Relaxed point defects in InGa3N4 (Cm)

Each is one defect in a periodic cell, named by the atoms that it adds and removes. Nearby atoms may have rearranged, and its site needn't be the most stable one. Unless it was free, the lattice is the bulk crystal's, which may come from another functional.

Ag in place of one Ga atom (AgGa26In9N36, charge -1, atomic moments summing to 0.8 μB), relaxed in r2SCAN:
72
Lattice="0 -9.7984 0 9.4126 0 5.0259 -8.6812 -4.8992 5.0246" pbc="T T T"
In -0.003 -6.519 0.023
In -0.003 -3.274 0.023
N -1.568 -6.552 1.439
N -1.567 -3.242 1.44
N -1.525 -9.797 1.46
Ga -1.361 -11.428 2.528
Ga 4.69 -9.798 2.535
Ga -1.36 -8.165 2.527
Ga 4.673 -6.529 2.531
Ga -1.39 -4.897 2.468
Ga 4.673 -3.268 2.532
Ga -4.596 -11.426 2.923
Ga 1.426 -9.801 2.904
Ga -4.595 -8.175 2.923
Ga 1.415 -6.536 2.872
Ga -4.619 -4.902 2.918
Ga 1.415 -3.267 2.872
N 0.411 -4.902 3.14
N -5.587 -13.051 3.496
N 0.417 -11.43 3.467
N -5.612 -9.8 3.476
N 6.454 -9.802 3.488
N 0.417 -8.172 3.468
N -5.585 -6.551 3.496
N 6.421 -6.519 3.5
N 6.421 -3.286 3.501
N -2.851 -11.422 3.731
N 3.176 -9.797 3.724
N -2.85 -8.17 3.729
N 3.159 -6.527 3.72
N -2.854 -4.897 3.717
N 3.159 -3.269 3.721
In -2.628 -9.795 5.032
In 3.37 -8.16 5.017
In -2.618 -6.525 5.022
In 3.331 -4.897 5.031
In -2.618 -3.269 5.022
In 3.369 -1.635 5.017
Ag 0.307 -4.902 5.368
Ga -5.83 -13.073 5.478
Ga 0.178 -11.415 5.491
Ga -5.85 -9.801 5.474
Ga 6.205 -9.801 5.481
Ga 0.179 -8.186 5.491
Ga -5.829 -6.529 5.477
Ga 6.171 -6.537 5.477
Ga 6.172 -3.265 5.478
N -6.779 -11.453 5.985
N 5.239 -11.425 6.025
N -0.768 -9.801 6.037
N 5.24 -8.177 6.025
N -6.779 -8.149 5.986
N -6.793 -4.902 6.015
N 5.228 -4.902 6.025
N -0.84 -12.892 6.094
N -0.842 -6.711 6.095
N -4.163 -13.067 6.494
N 1.867 -11.424 6.499
N -4.173 -9.797 6.485
N 1.868 -8.168 6.5
N -4.162 -6.529 6.495
N 2.019 -4.896 6.686
Ga 2.037 -13.026 7.611
Ga 2.029 -9.797 7.563
Ga 2.04 -6.565 7.611
Ga -1.23 -9.802 7.947
Ga -1.225 -13.044 7.957
Ga -1.225 -6.558 7.959
N 0.522 -13.046 8.783
N 0.526 -9.797 8.761
N 0.524 -6.545 8.782
In 0.737 -4.896 10.045

Ag in place of one Ga atom (AgGa26In9N36, charge +1, atomic moments summing to 0.7 μB), loosely relaxed in r2SCAN:
72
Lattice="0 -9.7984 0 9.4126 0 5.0259 -8.6812 -4.8992 5.0246" pbc="T T T"
In 0.078 -9.767 0.06
N -1.53 -3.23 1.443
N -1.53 -9.745 1.45
N -1.496 -6.5 1.467
Ga -1.668 -11.386 2.404
Ga 4.708 -6.514 2.549
Ga -1.326 -4.861 2.516
Ga -1.299 -8.127 2.559
Ga 1.727 -3.546 2.769
Ga -4.673 -11.407 2.865
Ga -4.573 -8.147 2.889
Ga 1.44 -6.548 2.928
Ga -4.562 -4.878 2.914
Ag 2.116 -9.525 3.037
N 1.018 -1.665 3.205
N -5.593 -13.044 3.437
N -5.604 -9.773 3.437
N -5.56 -6.523 3.43
N 6.462 -9.776 3.486
N 6.472 -6.502 3.496
N 0.473 -4.839 3.458
N 6.488 -3.217 3.491
N 0.376 -8.027 3.553
N -0.073 -11.352 3.745
N -2.835 -8.148 3.722
N -2.807 -4.861 3.733
N -2.968 -11.401 3.751
N 3.207 -6.55 3.752
N 3.304 -3.24 3.763
In 3.358 -11.235 4.892
In -2.633 -13.029 5.021
In -8.644 -11.414 5.033
In -2.627 -9.766 5.021
In 3.386 -8.246 5.005
In -8.647 -8.123 5.032
In -2.583 -6.513 4.999
In 3.432 -4.903 5.057
Ga -5.812 -13.044 5.429
Ga -5.785 -9.835 5.409
Ga -5.78 -6.524 5.417
Ga 6.183 -3.239 5.45
Ga 6.207 -9.75 5.462
Ga 0.2 -8.095 5.492
Ga 6.237 -6.51 5.49
Ga 0.213 -4.852 5.487
Ga 0.106 -11.36 5.82
N -6.71 -8.197 5.931
N -6.667 -4.897 5.869
N -6.758 -11.424 6.022
N 5.238 -11.39 5.982
N 5.264 -8.138 5.997
N 5.301 -4.878 6.03
N -0.782 -13.04 6.072
N -0.796 -9.705 6.104
N -0.748 -6.461 6.055
N -4.15 -13.053 6.514
N 1.896 -11.39 6.476
N -4.146 -9.791 6.497
N 1.879 -8.12 6.499
N -4.12 -6.528 6.481
N 1.884 -4.864 6.482
Ga -3.912 -8.151 7.542
Ga -3.911 -4.902 7.502
Ga 2.056 -13.049 7.555
Ga 2.042 -9.74 7.566
Ga 2.058 -6.494 7.563
Ga -1.21 -13.047 7.999
Ga -1.214 -9.743 8.012
Ga -1.168 -6.492 7.961
N 0.555 -13.049 8.763
N 0.555 -9.771 8.777
N 0.569 -6.484 8.782

Ag in place of one Ga atom (AgGa26In9N36, charge +4), loosely relaxed in r2SCAN:
72
Lattice="0 -9.7984 0 9.4126 0 5.0259 -8.6812 -4.8992 5.0246" pbc="T T T"
N 1.899 -9.8 1.026
N 1.798 -6.496 1.008
N 1.799 -3.305 1.009
N -1.551 -6.518 1.472
N -1.55 -3.282 1.47
N -1.388 -9.796 1.552
Ag 3.983 -9.794 2.179
Ga 4.64 -6.502 2.511
Ga 4.64 -3.293 2.511
Ga -1.395 -8.085 2.571
Ga -1.378 -4.9 2.552
Ga -1.396 -1.712 2.567
Ga 0.977 -9.803 2.722
Ga 1.402 -6.523 2.909
Ga -4.63 -4.902 2.91
Ga 1.402 -3.283 2.909
Ga -4.647 -11.443 2.99
Ga -4.642 -8.158 2.993
N -5.67 -13.07 3.438
N -5.668 -6.533 3.439
N -5.649 -9.801 3.499
N 0.402 -8.151 3.479
N 6.41 -6.537 3.482
N 0.401 -4.903 3.49
N 6.412 -3.267 3.482
N 0.398 -1.656 3.48
N 5.268 -9.798 3.619
N -2.881 -11.424 3.729
N 6.459 -9.791 3.706
N -2.875 -8.175 3.736
N 3.159 -6.596 3.736
N -2.888 -4.9 3.728
N 3.16 -3.2 3.736
In -2.7 -9.8 5.034
In -2.686 -6.521 5.022
In 9.372 -6.488 5.037
In 3.355 -4.896 4.995
In -2.686 -3.276 5.019
In 9.375 -3.308 5.038
In 3.43 -8.096 5.107
In 3.434 -1.687 5.095
Ga -5.941 -12.939 5.382
Ga 0.16 -11.397 5.443
Ga 0.159 -8.209 5.441
Ga -5.94 -6.658 5.385
Ga -5.889 -9.799 5.503
Ga 6.204 -6.51 5.504
Ga 0.167 -4.903 5.468
Ga 6.205 -3.291 5.503
Ga 6.238 -9.799 5.937
N -0.808 -9.803 6.012
N -0.783 -6.553 5.985
N 5.219 -4.9 6.008
N -0.784 -3.255 5.984
N 5.268 -11.429 6.088
N 5.268 -8.168 6.089
N -4.282 -12.826 6.33
N -4.283 -6.766 6.335
N 1.846 -11.39 6.437
N 1.84 -8.206 6.443
N -4.216 -9.796 6.509
N 1.837 -4.899 6.464
Ga 2.029 -6.527 7.505
Ga 2.029 -3.267 7.502
Ga 2.011 -9.799 7.576
Ga -1.072 -12.766 7.825
Ga -1.064 -6.841 7.826
Ga -1.256 -9.802 7.923
N 0.545 -13.026 8.733
N 0.481 -9.797 8.721
N 0.548 -6.564 8.738
In 0.699 -4.893 9.962

Ag in place of one Ga atom (AgGa26In9N36, charge +3, atomic moments summing to 0.8 μB), loosely relaxed in r2SCAN:
72
Lattice="0 -9.7984 0 9.4126 0 5.0259 -8.6812 -4.8992 5.0246" pbc="T T T"
In -0.023 -6.501 0.019
In -0.025 -3.299 0.021
N 1.812 -9.796 0.991
N 1.83 -6.52 1.005
N 1.83 -3.279 1.006
N -1.513 -9.793 1.516
N -1.563 -6.53 1.456
N -1.566 -3.271 1.456
Ga 4.617 -6.542 2.515
Ga -1.387 -4.901 2.529
Ga 4.613 -3.269 2.539
Ga -1.407 -1.689 2.55
Ga -1.406 -8.105 2.556
Ag 3.902 -9.752 2.744
Ga 1.124 -9.802 2.789
Ga 1.413 -6.523 2.91
Ga -4.632 -4.903 2.904
Ga 1.415 -3.284 2.914
Ga -4.692 -11.467 2.981
Ga -4.694 -8.134 2.991
N 0.382 -11.443 3.45
N -5.667 -9.802 3.495
N 0.385 -8.161 3.457
N -5.674 -6.51 3.475
N 6.407 -6.541 3.463
N 0.392 -4.905 3.463
N -5.67 -3.293 3.465
N 6.407 -3.27 3.467
N -2.906 -11.434 3.727
N -2.907 -8.158 3.737
N -2.883 -4.902 3.719
N 3.151 -6.59 3.759
N 3.148 -3.223 3.77
N 5.89 -9.804 3.876
In 3.343 -11.286 4.937
In -2.705 -9.8 5.027
In 3.337 -8.288 4.974
In -2.719 -6.506 5.04
In 3.354 -4.904 5.013
In -2.711 -3.284 5.029
Ga -5.924 -13.029 5.434
Ga 0.181 -11.39 5.42
Ga 0.174 -8.213 5.425
Ga -5.937 -6.559 5.442
Ga 0.173 -4.902 5.443
Ga -5.89 -9.799 5.493
Ga 6.171 -6.531 5.498
Ga 6.167 -3.271 5.501
N -0.782 -6.57 5.935
N -0.774 -3.234 5.929
N -0.812 -9.803 6.006
Ga 6.086 -9.802 6.023
N 5.226 -4.904 6.009
N 5.172 -11.459 6.072
N 5.174 -8.141 6.08
N -4.268 -12.971 6.4
N 1.846 -11.411 6.445
N -4.278 -6.631 6.422
N -4.218 -9.794 6.508
N 1.833 -8.182 6.46
N 1.821 -4.902 6.469
Ga 2.036 -6.528 7.503
Ga 2.047 -3.263 7.486
Ga 1.989 -9.801 7.554
Ga -1.014 -12.689 7.763
Ga -1.017 -6.919 7.769
Ga -1.269 -9.805 7.929
N -1.89 -4.896 8.185
N 0.55 -13.025 8.724
N 0.474 -9.799 8.735
N 0.538 -6.566 8.738
In 0.637 -4.892 9.981

Ru in place of one Ga atom (Ga26In9N36Ru, charge -1, atomic moments summing to 1.7 μB), loosely relaxed in r2SCAN:
72
Lattice="0 -9.7984 0 9.4126 0 5.0259 -8.6812 -4.8992 5.0246" pbc="T T T"
In -0.008 -6.516 0.027
In -0.005 -3.278 0.031
N -1.575 -6.549 1.444
N -1.574 -3.251 1.445
N -1.524 -9.798 1.46
Ga -1.361 -11.431 2.526
Ga 4.691 -9.799 2.53
Ga -1.363 -8.166 2.527
Ga 4.675 -6.523 2.535
Ga -1.406 -4.9 2.478
Ga 4.678 -3.268 2.53
Ga -4.591 -11.431 2.924
Ga 1.432 -9.802 2.903
Ga -4.595 -8.168 2.923
Ga 1.414 -6.536 2.888
Ga -4.628 -4.905 2.914
Ga 1.416 -3.273 2.896
N 0.381 -4.904 3.224
N -5.594 -13.051 3.496
N 0.419 -11.427 3.462
N -5.604 -9.801 3.485
N 6.46 -9.805 3.477
N 0.418 -8.177 3.464
N -5.601 -6.55 3.491
N 6.434 -6.528 3.486
N 6.434 -3.283 3.487
N -2.845 -11.431 3.735
N 3.182 -9.796 3.724
N -2.849 -8.163 3.734
N 3.162 -6.52 3.727
N -2.872 -4.899 3.725
N 3.17 -3.267 3.72
In -2.626 -9.796 5.027
In 3.375 -8.158 5.016
In -2.593 -6.519 5.031
In -2.609 -3.277 5.029
In 3.377 -1.636 5.016
In 3.267 -4.887 5.052
Ru 0.276 -4.851 5.351
Ga -5.83 -13.068 5.481
Ga 0.198 -11.428 5.485
Ga -5.849 -9.798 5.481
Ga 6.211 -9.803 5.474
Ga 0.187 -8.182 5.492
Ga -5.829 -6.533 5.477
Ga 6.165 -6.532 5.469
Ga 6.166 -3.274 5.467
N -6.786 -11.446 6.003
N 5.248 -11.427 6.024
N -0.757 -9.809 6.028
N -6.783 -8.153 6.004
N 5.247 -8.178 6.023
N -6.79 -4.9 6.015
N 5.201 -4.903 6.013
N -0.775 -12.962 6.062
N -0.772 -6.642 6.059
N -4.157 -13.062 6.493
N 1.879 -11.421 6.505
N -4.168 -9.797 6.483
N 1.874 -8.173 6.502
N -4.155 -6.529 6.486
N 1.883 -4.893 6.661
Ga 2.031 -13.036 7.604
Ga 2.038 -9.796 7.569
Ga 2.02 -6.554 7.601
Ga -1.213 -13.056 7.946
Ga -1.221 -9.803 7.94
Ga -1.209 -6.556 7.938
N 0.522 -13.043 8.79
N 0.53 -9.797 8.763
N 0.519 -6.554 8.793
In 0.74 -4.9 10.044

Ru in place of one Ga atom (Ga26In9N36Ru, charge +1), loosely relaxed in r2SCAN:
72
Lattice="0 -9.7984 0 9.4126 0 5.0259 -8.6812 -4.8992 5.0246" pbc="T T T"
In -0.002 -6.53 0.002
In -0.002 -3.266 0.003
N 1.893 -9.798 1.018
N 1.873 -6.529 1.009
N 1.874 -3.27 1.01
N -1.509 -9.798 1.47
N -1.529 -6.524 1.466
N -1.529 -3.271 1.466
Ga -1.402 -11.444 2.516
Ga -1.403 -8.15 2.514
Ga 4.685 -6.526 2.541
Ga -1.365 -4.897 2.535
Ga 4.685 -3.27 2.54
Ga -4.614 -11.431 2.928
Ru 1.319 -9.799 2.937
Ga -4.615 -8.172 2.928
Ga 1.449 -6.496 2.918
Ga -4.603 -4.903 2.931
Ga 1.449 -3.302 2.919
N -5.619 -13.073 3.495
N 0.392 -11.455 3.496
N -5.617 -9.802 3.491
N 6.426 -9.801 3.485
N 0.392 -8.142 3.495
N -5.621 -6.532 3.491
N 6.445 -6.534 3.492
N 0.409 -4.9 3.492
N 6.445 -3.27 3.491
N -2.863 -11.43 3.74
N 3.137 -9.794 3.694
N -2.863 -8.167 3.738
N 3.183 -6.53 3.74
N -2.852 -4.899 3.739
N 3.184 -3.263 3.74
In 3.381 -11.433 5.033
In -2.65 -9.797 5.032
In 3.382 -8.156 5.036
In -2.641 -6.533 5.024
In 3.387 -4.896 5.038
In -2.642 -3.265 5.025
Ga -5.831 -13.033 5.486
Ga -5.85 -9.799 5.487
Ga 6.207 -9.802 5.488
Ga -5.832 -6.564 5.485
Ga 6.2 -6.529 5.488
Ga 0.18 -4.901 5.502
Ga 6.2 -3.274 5.487
Ga 0.172 -11.437 5.554
Ga 0.172 -8.163 5.551
N 5.253 -11.431 6.034
N -0.778 -9.799 6.044
N 5.257 -8.172 6.034
N -0.775 -6.529 6.04
N 5.255 -4.902 6.041
N -0.775 -3.273 6.038
N -4.163 -13.053 6.493
N 1.868 -11.43 6.507
N -4.175 -9.797 6.499
N 1.865 -8.168 6.506
N -4.164 -6.542 6.492
N 1.86 -4.899 6.499
Ga -4.001 -4.898 7.522
Ga 2.028 -13.069 7.567
Ga 2.031 -9.799 7.576
Ga 2.026 -6.528 7.566
Ga -1.233 -13.066 7.958
Ga -1.227 -9.801 7.965
Ga -1.233 -6.537 7.958
N 0.525 -13.062 8.76
N 0.528 -9.797 8.763
N 0.524 -6.533 8.761
In 0.738 -4.897 10.038

Ru in place of one Ga atom (Ga26In9N36Ru, charge +3, atomic moments summing to 1.8 μB), loosely relaxed in r2SCAN:
72
Lattice="0 -9.7984 0 9.4126 0 5.0259 -8.6812 -4.8992 5.0246" pbc="T T T"
In 0 -6.528 0.003
In -0.003 -3.272 0.003
N -1.525 -9.799 1.465
N -1.52 -6.534 1.468
N -1.522 -3.267 1.469
Ga -1.357 -11.44 2.525
Ru 4.677 -9.798 2.509
Ga -1.357 -8.158 2.526
Ga -1.346 -4.901 2.521
Ga 4.69 -6.471 2.578
Ga 4.691 -3.331 2.581
Ga -4.618 -11.431 2.932
Ga 1.348 -9.804 2.88
Ga -4.62 -8.177 2.931
Ga 1.42 -6.533 2.911
Ga -4.613 -4.904 2.901
Ga 1.419 -3.275 2.911
N 6.361 -9.801 3.429
N -5.62 -13.072 3.472
N 0.425 -11.433 3.477
N -5.621 -9.804 3.478
N 0.428 -8.174 3.479
N -5.619 -6.535 3.475
N 6.445 -6.529 3.479
N 0.42 -4.904 3.474
N 6.446 -3.278 3.479
N -2.863 -11.425 3.73
N 3.243 -9.801 3.686
N -2.865 -8.175 3.728
N 3.177 -6.547 3.72
N -2.866 -4.901 3.721
N 3.177 -3.251 3.72
In -2.632 -9.799 5.021
In -2.6 -6.537 4.962
In 3.375 -4.899 5.023
In -2.599 -3.263 4.962
In 3.384 -8.113 5.073
In 3.385 -1.686 5.074
Ga -5.927 -13.064 5.425
Ga -5.931 -6.543 5.426
Ga 0.179 -11.422 5.476
Ga -5.86 -9.804 5.467
Ga 0.179 -8.185 5.477
Ga 6.214 -6.528 5.495
Ga 0.188 -4.904 5.472
Ga 6.215 -3.28 5.495
Ga 6.183 -9.802 5.581
N -6.791 -11.44 6.025
N -0.77 -9.803 6.027
N -6.793 -8.167 6.024
N 5.255 -8.165 6.032
N -0.773 -6.541 6.011
N -6.805 -4.903 6.025
N 5.252 -4.904 6.017
N -0.772 -3.268 6.011
N 5.256 -1.642 6.031
N -4.166 -13.113 6.513
N 1.852 -11.425 6.487
N -4.174 -9.798 6.477
N 1.851 -8.177 6.489
N -4.166 -6.482 6.518
N 1.856 -4.901 6.484
Ga 2.018 -13.072 7.547
Ga 2.018 -6.529 7.547
Ga 2.027 -9.801 7.568
Ga -1.189 -12.985 7.904
Ga -1.202 -9.803 7.938
Ga -1.189 -6.618 7.904
N 0.516 -13.064 8.75
N 0.532 -9.8 8.76
N 0.516 -6.533 8.751
In 0.715 -4.899 10.037

Ru in place of one Ga atom (Ga26In9N36Ru, charge -3, atomic moments summing to 1.8 μB), loosely relaxed in r2SCAN:
72
Lattice="0 -9.7984 0 9.4126 0 5.0259 -8.6812 -4.8992 5.0246" pbc="T T T"
In -0.008 -3.275 0.048
In -0.008 -6.509 0.05
N -1.6 -6.548 1.439
N -1.597 -3.246 1.44
N -1.536 -9.797 1.457
Ga -1.365 -11.431 2.523
Ga 4.687 -9.797 2.535
Ga -1.365 -8.163 2.522
Ga 4.696 -6.532 2.519
Ga -1.421 -4.898 2.471
Ga 4.694 -3.265 2.52
Ga -4.592 -11.43 2.931
Ga 1.421 -9.804 2.906
Ga -4.591 -8.174 2.93
Ga 1.418 -6.53 2.912
Ga -4.655 -4.903 2.901
Ga 1.415 -3.281 2.915
N 0.377 -4.909 3.125
N -5.591 -13.04 3.509
N 0.409 -11.429 3.462
N -5.605 -9.802 3.491
N 6.451 -9.804 3.49
N 0.409 -8.183 3.462
N -5.591 -6.567 3.509
N 6.435 -6.518 3.491
N 6.437 -3.287 3.488
N -2.846 -11.426 3.736
N 3.172 -9.794 3.728
N -2.846 -8.161 3.734
N 3.197 -6.54 3.697
N -2.894 -4.895 3.704
N 3.194 -3.25 3.698
In -2.602 -9.792 5.029
In 3.361 -8.149 5.017
In -2.597 -6.503 5.024
In 3.218 -4.897 5.028
In -2.595 -3.286 5.022
In 3.36 -1.641 5.019
Ru 0.451 -4.906 5.266
Ga -5.827 -13.069 5.484
Ga 0.184 -11.469 5.496
Ga -5.849 -9.802 5.487
Ga 6.198 -9.803 5.476
Ga 0.184 -8.138 5.494
Ga -5.827 -6.536 5.485
Ga 6.146 -6.527 5.462
Ga 6.148 -3.278 5.463
N -6.779 -11.453 6.006
N 5.234 -11.428 6.029
N -0.732 -9.803 6.027
N -6.779 -8.152 6.009
N 5.235 -8.179 6.028
N -6.791 -4.904 6.015
N 5.177 -4.904 6
N -0.802 -12.988 6.072
N -0.796 -6.613 6.067
N -4.154 -13.073 6.483
N 1.87 -11.418 6.517
N -4.158 -9.796 6.472
N 1.871 -8.169 6.516
N -4.156 -6.52 6.485
N 1.977 -4.893 6.752
Ga 2.028 -13.033 7.619
Ga 2.034 -9.795 7.573
Ga 2.03 -6.555 7.616
Ga -1.217 -13.052 7.939
Ga -1.212 -9.802 7.938
Ga -1.216 -6.55 7.936
N 0.511 -13.026 8.804
N 0.532 -9.792 8.776
N 0.512 -6.557 8.801
In 0.737 -4.893 10.042

Ru in place of one Ga atom (Ga26In9N36Ru, atomic moments summing to 0.9 μB), loosely relaxed in r2SCAN:
72
Lattice="0 -9.7984 0 9.4126 0 5.0259 -8.6812 -4.8992 5.0246" pbc="T T T"
N 1.883 -6.554 1.008
N -1.484 -9.79 1.46
N -1.526 -6.527 1.456
N -1.523 -3.264 1.455
Ga -1.372 -11.435 2.521
Ga -1.384 -8.146 2.532
Ga 4.687 -6.535 2.531
Ga -1.352 -4.895 2.519
Ga 4.691 -3.272 2.53
Ga -4.609 -11.428 2.898
Ru 1.323 -9.761 2.862
Ga -4.614 -8.182 2.896
Ga 1.428 -6.524 2.929
Ga -4.598 -4.907 2.908
Ga 1.439 -3.266 2.913
N -5.601 -6.549 3.441
N -5.603 -13.063 3.452
N 0.373 -11.456 3.516
N -5.619 -9.808 3.48
N 6.44 -9.799 3.476
N 6.451 -6.538 3.484
N 0.415 -4.892 3.48
N 6.453 -3.27 3.485
N 3.167 -9.795 3.635
N 0.333 -8.099 3.565
N -2.863 -11.422 3.717
N -2.877 -8.173 3.721
N 3.183 -6.536 3.73
N -2.846 -4.898 3.721
N 3.188 -3.263 3.727
In -8.672 -11.439 5.024
In 3.372 -11.407 4.993
In -2.649 -9.797 5.021
In -8.669 -8.164 5.021
In 3.368 -8.187 5.001
In -2.615 -6.539 5.001
In -8.617 -4.901 5.017
In 3.389 -4.898 5.019
In -2.621 -3.257 5.001
Ga -5.795 -6.578 5.442
Ga -5.804 -13.055 5.451
Ga 0.171 -11.424 5.515
Ga -5.85 -9.814 5.485
Ga 6.226 -9.8 5.474
Ga 0.159 -8.156 5.542
Ga 6.203 -6.537 5.477
Ga 0.183 -4.896 5.491
Ga 6.206 -3.268 5.477
N -6.692 -4.932 5.92
N -0.787 -9.797 6.048
N -6.792 -8.173 6.021
N 5.255 -8.181 6.007
N 5.263 -4.902 6.019
N -0.768 -3.269 6.036
N 5.256 -1.626 6.007
N -0.776 -6.51 6.054
N -4.136 -13.047 6.468
N 1.867 -11.425 6.486
N -4.171 -9.805 6.492
N 1.863 -8.171 6.494
N -4.133 -6.561 6.467
N 1.866 -4.898 6.485
Ga 2.035 -13.063 7.547
Ga -3.983 -4.905 7.492
Ga 2.029 -9.801 7.562
Ga 2.035 -6.531 7.55
Ga -1.222 -13.071 7.949
Ga -1.224 -9.804 7.961
Ga -1.224 -6.529 7.959
N 0.537 -13.068 8.751
N 0.533 -9.803 8.762
N 0.536 -6.533 8.754

Ru in place of one Ga atom (Ga26In9N36Ru, charge +2, atomic moments summing to 0.9 μB), loosely relaxed in r2SCAN:
72
Lattice="0 -9.7984 0 9.4126 0 5.0259 -8.6812 -4.8992 5.0246" pbc="T T T"
In -0.001 -6.52 0.012
In -0.004 -3.257 0.01
N 1.888 -6.528 1.012
N 1.885 -3.256 1.01
N -1.521 -9.788 1.464
N -1.521 -6.523 1.478
N -1.521 -3.257 1.479
Ga -1.357 -11.422 2.53
Ga -1.357 -8.154 2.533
Ga -1.349 -4.89 2.534
Ga 4.69 -6.47 2.589
Ga 4.691 -3.307 2.593
Ga -4.607 -11.416 2.93
Ga 1.372 -9.793 2.895
Ga -4.609 -8.167 2.931
Ga 1.425 -6.525 2.927
Ga -4.609 -4.892 2.913
Ga 1.425 -3.262 2.927
N 6.392 -9.792 3.444
N -5.615 -13.056 3.475
N 0.421 -11.423 3.483
N -5.615 -9.792 3.489
N 0.423 -8.163 3.484
N -5.614 -6.526 3.479
N 6.453 -6.519 3.493
N 0.42 -4.894 3.484
N 6.455 -3.266 3.492
N -2.857 -11.411 3.739
N 3.203 -9.797 3.705
N -2.859 -8.165 3.74
N 3.178 -6.535 3.743
N -2.862 -4.891 3.737
N 3.177 -3.248 3.744
In -2.634 -9.789 5.037
In -2.612 -6.528 4.989
In 3.376 -4.891 5.041
In -2.605 -3.248 4.983
In 3.391 -8.128 5.069
In 3.393 -1.657 5.071
Ga -5.901 -13.043 5.436
Ga -5.903 -6.537 5.439
Ga 0.18 -11.414 5.484
Ga -5.857 -9.791 5.483
Ga 6.194 -9.789 5.526
Ga 0.179 -8.17 5.485
Ga 6.213 -6.519 5.502
Ga 0.185 -4.893 5.484
Ga 6.215 -3.265 5.501
N -6.784 -14.688 6.027
N -0.769 -13.055 6.023
N 5.265 -11.425 6.037
N -0.767 -9.793 6.038
N 5.261 -8.156 6.039
N -0.771 -6.531 6.021
N 5.256 -4.892 6.029
N -4.161 -13.049 6.511
N 1.855 -11.415 6.494
N -4.173 -9.787 6.496
N 1.854 -8.165 6.495
N -4.171 -6.522 6.523
N 1.853 -4.891 6.499
Ru -4.032 -14.68 7.503
Ga 2.019 -13.058 7.556
Ga 2.03 -9.791 7.575
Ga 2.021 -6.522 7.556
Ga -1.203 -13.009 7.923
Ga -1.205 -6.57 7.922
Ga -1.202 -9.792 7.953
N 0.52 -13.053 8.76
N 0.538 -9.789 8.77
N 0.52 -6.521 8.759
In 0.732 -14.686 10.047

Ru in place of one Ga atom (Ga26In9N36Ru, charge -2, atomic moments summing to 1 μB), loosely relaxed in r2SCAN:
72
Lattice="0 -9.7984 0 9.4126 0 5.0259 -8.6812 -4.8992 5.0246" pbc="T T T"
In -0.007 -6.517 0.035
In -0.003 -3.277 0.035
In 0.009 0 0.005
N -1.583 -6.558 1.442
N -1.575 -3.259 1.45
N -1.532 -9.805 1.467
Ga -1.363 -11.44 2.532
Ga 4.688 -9.803 2.534
Ga -1.367 -8.172 2.53
Ga 4.675 -6.53 2.536
Ga -1.413 -4.913 2.473
Ga 4.688 -3.268 2.527
Ga -4.591 -11.439 2.934
Ga 1.428 -9.812 2.909
Ga -4.6 -8.172 2.926
Ga 1.422 -6.566 2.882
Ga -4.632 -4.908 2.915
Ga 1.424 -3.276 2.908
N 0.393 -4.925 3.187
N -5.597 -13.057 3.498
N 0.415 -11.436 3.464
N -5.604 -9.806 3.49
N 6.453 -9.814 3.488
N 0.412 -8.19 3.47
N -5.611 -6.552 3.486
N 6.431 -6.533 3.488
N 6.437 -3.291 3.489
N -2.843 -11.442 3.749
N 3.178 -9.799 3.729
N -2.854 -8.165 3.737
N 3.164 -6.525 3.73
N -2.877 -4.903 3.721
N 3.187 -3.261 3.715
In -2.623 -9.797 5.032
In 3.369 -8.161 5.024
In -2.59 -6.519 5.034
In 3.268 -4.884 5.047
In -2.602 -3.293 5.038
In 3.376 -1.638 5.025
Ru 0.313 -4.8 5.26
Ga -5.829 -13.077 5.479
Ga 0.205 -11.453 5.489
Ga -5.85 -9.802 5.485
Ga 6.206 -9.811 5.481
Ga 0.177 -8.176 5.499
Ga -5.83 -6.536 5.476
Ga 6.158 -6.54 5.468
Ga 6.166 -3.282 5.469
N -6.781 -11.456 6.002
N 5.248 -11.437 6.036
N -0.752 -9.823 6.03
N -6.78 -8.154 6.008
N 5.242 -8.186 6.028
N -6.788 -4.907 6.021
N 5.198 -4.91 6.015
N -0.768 -12.996 6.08
N -0.769 -6.615 6.058
N -4.158 -13.068 6.495
N 1.878 -11.42 6.515
N -4.168 -9.801 6.485
N 1.865 -8.171 6.508
N -4.157 -6.528 6.484
N 1.876 -4.885 6.647
Ga 2.026 -13.041 7.607
Ga 2.036 -9.796 7.575
Ga 2.006 -6.544 7.592
Ga -1.218 -9.811 7.943
Ga -1.213 -6.557 7.937
Ga -1.218 -13.066 7.96
N 0.519 -13.045 8.798
N 0.53 -9.797 8.77
N 0.515 -6.55 8.797
